Relaxed point defects in Zr2Mo2C3 (C2/m)

Each is one defect in a periodic cell, named by the atoms that it adds and removes. Nearby atoms may have rearranged, and its site needn't be the most stable one. Unless it was free, the lattice is the bulk crystal's, which may come from another functional.

Sb in place of one Zr atom (C27Mo18SbZr17), relaxed in PBEsol:
63
Lattice="0 -9.525 0 -7.1184 4.7625 5.1597 -9.2334 0 -5.2354" pbc="T T T"
C -6.993 -7.972 -3.913
C -6.993 -1.553 -3.913
Mo -8.208 -6.349 -3.464
Mo -8.208 -3.176 -3.464
Mo -8.297 0 -3.446
Mo -6.516 -7.953 -1.818
Mo -11.963 -6.316 -1.831
Mo -6.492 -4.763 -1.841
Mo -11.963 -3.209 -1.831
Mo -6.516 -1.572 -1.818
Mo -11.952 0 -1.821
C -7.788 -6.344 -1.365
C -13.243 -4.763 -1.407
C -7.788 -3.181 -1.365
C -13.234 -1.604 -1.369
C -13.234 1.604 -1.369
C -7.811 0 -1.34
Zr -9.371 -4.763 -0.887
Zr -14.832 -3.193 -0.865
Zr -14.834 0 -0.864
Zr -14.832 3.193 -0.865
Zr -3.933 -6.354 -0.835
Zr -3.933 -3.171 -0.835
Zr -9.383 -1.583 -0.85
Zr -3.927 0 -0.818
Zr -9.383 1.583 -0.85
C -10.882 -6.339 -0.1
C -5.452 -4.763 -0.066
C -10.882 -3.186 -0.1
C -5.449 -7.941 -0.035
C -5.449 -1.584 -0.035
C -10.925 0 -0.036
C -0.027 0 -0.012
Zr -6.959 -6.351 0.737
Zr -6.959 -3.174 0.737
Zr -12.423 -1.638 0.733
Zr -12.423 1.638 0.733
Zr -1.538 -7.934 0.78
Zr -1.533 -4.763 0.779
Zr -1.538 -1.591 0.78
Zr -6.959 0 0.769
C -8.534 -4.763 1.237
C -8.549 -1.562 1.249
C -14.015 0 1.233
C -8.549 1.562 1.249
C -3.132 -6.345 1.286
C -3.132 -3.18 1.286
C -3.128 0 1.305
Sb -12.096 -4.763 1.494
Mo -4.428 -4.763 1.718
Mo -9.801 -3.176 1.713
Mo -9.857 0 1.727
Mo -9.801 3.176 1.713
Mo -4.422 -1.589 1.764
Mo -4.422 1.589 1.764
Mo -8.132 -4.763 3.357
Mo -8.153 -1.583 3.359
Mo -8.153 1.583 3.359
C -9.439 -3.179 3.823
C -9.449 0 3.828
C -9.439 3.179 3.823
C -7.126 -1.587 5.151
C -7.126 1.587 5.151

Sb in place of one Mo atom (C27Mo17SbZr18), relaxed in PBEsol:
63
Lattice="0 -9.525 0 -7.1184 4.7625 5.1597 -9.2334 0 -5.2354" pbc="T T T"
Mo -8.145 -6.364 -3.459
Mo -8.145 -3.157 -3.459
Sb -8.613 0.003 -3.318
Mo -6.419 -7.929 -1.786
Mo -11.948 -6.349 -1.827
Mo -6.461 -4.761 -1.813
Mo -11.948 -3.172 -1.827
Mo -6.419 -1.592 -1.786
Mo -11.944 0.002 -1.83
C -7.761 -6.348 -1.356
C -13.237 -4.76 -1.355
C -7.761 -3.173 -1.356
C -13.222 -1.582 -1.353
C -13.222 1.587 -1.353
C -2.324 -4.76 -1.311
C -7.68 0.002 -1.273
Zr -14.83 -3.168 -0.887
Zr -14.829 0.002 -0.874
Zr -14.831 3.173 -0.887
Zr -3.927 -6.344 -0.815
Zr -9.375 -4.76 -0.85
Zr -3.927 -3.176 -0.816
Zr -9.364 -1.604 -0.824
Zr -3.919 0.002 -0.8
Zr -9.364 1.608 -0.823
C -10.904 -6.341 -0.056
C -10.904 -3.18 -0.056
C -16.34 -1.589 -0.071
C -10.878 0.002 -0.062
C -16.34 1.594 -0.071
C -5.443 -4.76 -0.018
C -5.439 -1.581 -0.001
C -5.439 1.585 -0.002
Zr -12.379 -1.57 0.745
Zr -12.379 1.574 0.745
Zr -1.535 -7.916 0.756
Zr -6.968 -6.342 0.767
Zr -12.452 -4.76 0.767
Zr -1.519 -4.76 0.787
Zr -6.968 -3.179 0.767
Zr -1.534 -1.605 0.756
Zr -6.946 0.002 0.815
C -8.581 -4.76 1.232
C -14 0.002 1.241
C -3.109 -6.336 1.296
C -3.109 -3.185 1.295
C -13.988 -3.111 1.255
C -8.557 -1.586 1.271
C -3.11 0.002 1.295
C -8.557 1.59 1.271
C -13.988 3.115 1.256
Mo -9.865 -3.16 1.725
Mo -9.851 0.002 1.74
Mo -9.864 3.164 1.725
Mo -4.412 -4.76 1.768
Mo -4.399 -1.591 1.781
Mo -4.4 1.596 1.781
Mo -8.218 -4.761 3.309
Mo -8.156 -1.582 3.36
Mo -8.156 1.586 3.359
C -9.466 -3.161 3.825
C -9.466 3.165 3.825
C -7.126 -4.76 5.005

Sb in place of one C atom (C26Mo18SbZr18), relaxed in PBEsol:
63
Lattice="0 -9.525 0 -7.1184 4.7625 5.1597 -9.2334 0 -5.2354" pbc="T T T"
Mo -8.183 0.002 -3.621
Mo -8.204 -6.332 -3.474
Mo -8.204 -3.188 -3.474
Mo -6.195 -7.576 -1.966
Mo -6.195 -1.945 -1.966
Mo -11.93 0.002 -1.851
Mo -11.958 -6.338 -1.841
Mo -6.415 -4.76 -1.832
Mo -11.958 -3.182 -1.841
C -7.771 -6.311 -1.369
C -13.248 -4.76 -1.383
C -7.771 -3.209 -1.369
C -13.235 -1.58 -1.399
C -13.235 1.585 -1.399
C -2.354 -7.95 -1.288
C -2.331 -4.76 -1.288
C -2.354 -1.571 -1.288
Sb -7.494 0.002 -1.178
Zr -9.363 -4.76 -0.853
Zr -14.842 -3.154 -0.927
Zr -14.842 0.002 -0.908
Zr -14.842 3.159 -0.927
Zr -3.903 -6.331 -0.764
Zr -3.902 -3.19 -0.764
Zr -9.499 -1.703 -0.819
Zr -3.965 0.002 -0.803
Zr -9.5 1.707 -0.819
C -10.885 0.002 -0.067
C -5.444 -7.899 -0.021
C -10.932 -6.324 -0.037
C -5.455 -4.76 -0.007
C -10.932 -3.197 -0.037
C -5.444 -1.622 -0.021
Zr -12.429 -4.76 0.721
Zr -12.427 -1.564 0.689
Zr -12.427 1.568 0.69
Zr -1.516 -7.937 0.806
Zr -6.998 -6.349 0.764
Zr -1.506 -4.76 0.823
Zr -6.998 -3.172 0.764
Zr -1.516 -1.583 0.806
C -14.025 -3.141 1.174
C -14.034 0.002 1.206
C -14.026 3.146 1.174
C -3.107 -6.335 1.319
C -8.614 -4.76 1.269
C -3.107 -3.186 1.319
C -8.598 -1.585 1.292
Zr -6.899 0.002 1.332
C -3.115 0.002 1.29
C -8.598 1.589 1.292
Mo -4.423 -4.76 1.761
Mo -9.919 -3.172 1.782
Mo -4.4 -1.582 1.756
Mo -9.899 0.002 1.754
Mo -4.4 1.586 1.756
Mo -9.919 3.176 1.781
Mo -8.209 -4.76 3.359
Mo -8.19 -1.593 3.408
Mo -8.19 1.597 3.408
C -7.129 -4.76 5.099
C -7.128 -1.587 5.152
C -7.128 1.592 5.152
